Relaxed structures: Zn0.25Cd0.75S0.5Te0.5/AlAs0.3125Sb0.6875 on InAs(110)

Each layer is strained to the substrate's lattice, and an alloy is one quasirandom cell.

Bulk Zn0.25Cd0.75S0.5Te0.5, strained in its (110) plane (12 Cd, 8 S, 8 Te and 4 Zn atoms), relaxed in r2SCAN+rVV10:
32
Lattice="8.6069 0 0 0 12.172 0 0 0 8.5768" pbc="T T T"
Te 2.082 4.543 0.92
Cd 4.213 6.333 0.873
Zn 8.519 12.092 0.875
Te 6.504 4.754 1.041
Te 2.021 10.48 1.029
S 6.649 10.65 0.968
Cd 4.438 11.933 1.017
Cd 0.087 6.501 1.079
Te 8.536 1.298 3.147
Cd 2.153 2.956 3.185
Cd 6.628 9.341 3.184
Te 4.408 1.371 3.276
S 0.081 7.807 3.286
Te 4.242 7.806 3.26
Cd 6.502 3.234 3.397
Zn 1.976 9.174 3.396
Cd 8.533 6.295 5.366
S 2.07 10.387 5.421
S 6.51 10.574 5.421
Cd 4.24 11.755 5.412
Te 2.073 4.5 5.495
S 6.52 4.71 5.463
Cd 4.381 6.111 5.524
Cd 0.044 11.986 5.532
Te 4.233 1.514 7.444
Cd 6.636 3.017 7.408
S 0.085 7.794 7.443
S 4.198 7.854 7.417
Zn 2.103 9.018 7.352
Zn 1.922 2.809 7.521
Cd 6.471 9.112 7.497
S 0.044 1.387 7.578

A superlattice of the two layers (32 Al, 10 As, 24 Cd, 16 S, 22 Sb, 16 Te and 8 Zn atoms), relaxed in r2SCAN:
128
Lattice="8.6069 0 0 0 12.172 0 0 0 34.0261" pbc="T T T"
Cd 4.441 12.032 0.884
Zn 8.462 12.036 0.874
Te 6.504 4.502 1.049
Cd 4.298 6.221 0.951
S 6.588 10.539 0.96
Te 2.119 4.474 1.063
Cd 0.026 6.364 1.221
Te 2.038 10.49 1.179
Te 8.513 1.099 3.246
Cd 2.141 2.732 3.232
Cd 6.598 9.181 3.223
Te 4.399 1.165 3.343
Te 4.239 7.642 3.372
S 0.06 7.671 3.418
Cd 6.479 3.021 3.454
Zn 1.978 9.005 3.486
Te 2.065 4.319 5.542
S 6.51 4.544 5.499
Cd 8.531 6.128 5.482
S 2.068 10.212 5.524
S 6.508 10.402 5.485
Cd 4.237 11.577 5.501
Cd 4.367 5.946 5.636
Cd 0.04 11.814 5.647
Te 4.232 1.357 7.514
Cd 6.629 2.874 7.468
S 4.197 7.671 7.548
Zn 2.107 8.848 7.461
Zn 1.923 2.656 7.595
S 0.081 7.622 7.556
Cd 6.467 8.95 7.57
S 0.04 1.241 7.676
Te 2.086 4.361 9.601
Cd 4.217 6.16 9.597
S 6.645 10.517 9.602
Zn 8.519 11.957 9.555
Te 6.499 4.56 9.723
Te 2.023 10.336 9.696
Cd 4.434 11.803 9.683
Cd 0.079 6.31 9.756
Cd 6.629 9.232 11.819
Te 8.534 1.099 11.878
Cd 2.148 2.76 11.869
S 0.069 7.673 11.93
Te 4.405 1.175 11.985
Te 4.256 7.671 11.969
Cd 6.501 3.042 12.093
Zn 1.977 9.022 12.052
Cd 8.526 6.147 13.973
Te 2.07 4.386 14.125
S 6.519 4.573 14.12
S 2.066 10.173 14.118
S 6.523 10.369 14.1
Cd 4.243 11.563 14.145
Cd 4.379 5.955 14.212
Cd 0.049 11.826 14.314
Te 4.209 1.516 16.047
S 0.098 7.481 16.198
Zn 2.109 8.896 16.151
Cd 6.457 8.894 16.209
S 0.098 1.481 16.262
Cd 6.585 3.114 16.27
S 4.178 7.487 16.312
Zn 1.986 3.014 16.375
Al 0.032 6.102 18.069
Sb 2.123 10.685 18.09
Al 4.28 0.045 18.204
Al 0.037 0.227 18.21
As 2.118 4.693 18.168
As 6.469 4.83 18.249
Al 4.258 6.129 18.195
Sb 6.494 10.817 18.175
Sb 4.311 1.789 20.188
As 8.586 1.787 20.167
Al 2.04 3.224 20.159
Al 6.547 3.318 20.235
As 4.32 7.675 20.181
Sb 8.603 7.7 20.184
Al 2.26 9.136 20.243
Al 6.36 9.163 20.228
Al 8.603 0.272 22.177
Al 4.411 6.206 22.204
Al 4.309 0.213 22.318
Sb 2.158 4.735 22.334
As 6.447 4.715 22.326
Al 8.494 6.131 22.307
Sb 2.151 10.832 22.295
Sb 6.46 10.818 22.318
Sb 8.592 1.755 24.434
Sb 4.325 7.698 24.434
Sb 8.591 7.687 24.446
Al 2.139 9.254 24.44
Sb 4.328 1.768 24.459
Al 6.453 3.375 24.459
Al 6.474 9.281 24.487
Al 2.163 3.296 24.566
Al 4.318 0.156 26.548
As 2.155 4.739 26.586
As 6.464 4.736 26.57
Al 0.002 6.067 26.552
Al 4.316 6.126 26.622
Sb 2.147 10.792 26.612
Sb 6.468 10.801 26.644
Al 8.598 0.24 26.653
Sb 4.316 1.791 28.61
As 8.597 1.799 28.596
Al 2.057 3.224 28.555
Al 6.55 3.281 28.614
As 4.328 7.634 28.617
Sb 8.604 7.665 28.662
Al 2.274 9.104 28.689
Al 6.353 9.114 28.693
Al 0 0.247 30.553
Al 4.314 0.184 30.702
As 6.462 4.698 30.71
Al 4.423 6.201 30.652
Sb 2.15 10.826 30.733
Sb 6.472 10.822 30.75
Sb 2.155 4.716 30.768
Al 8.494 6.127 30.805
Al 6.487 3.204 32.725
Sb 4.373 7.831 32.765
Sb 8.563 1.548 32.872
Sb 4.344 1.672 32.861
Al 2.12 3.071 32.854
Sb 8.569 7.751 32.89
Al 2.132 9.221 32.857
Al 6.513 9.378 32.991
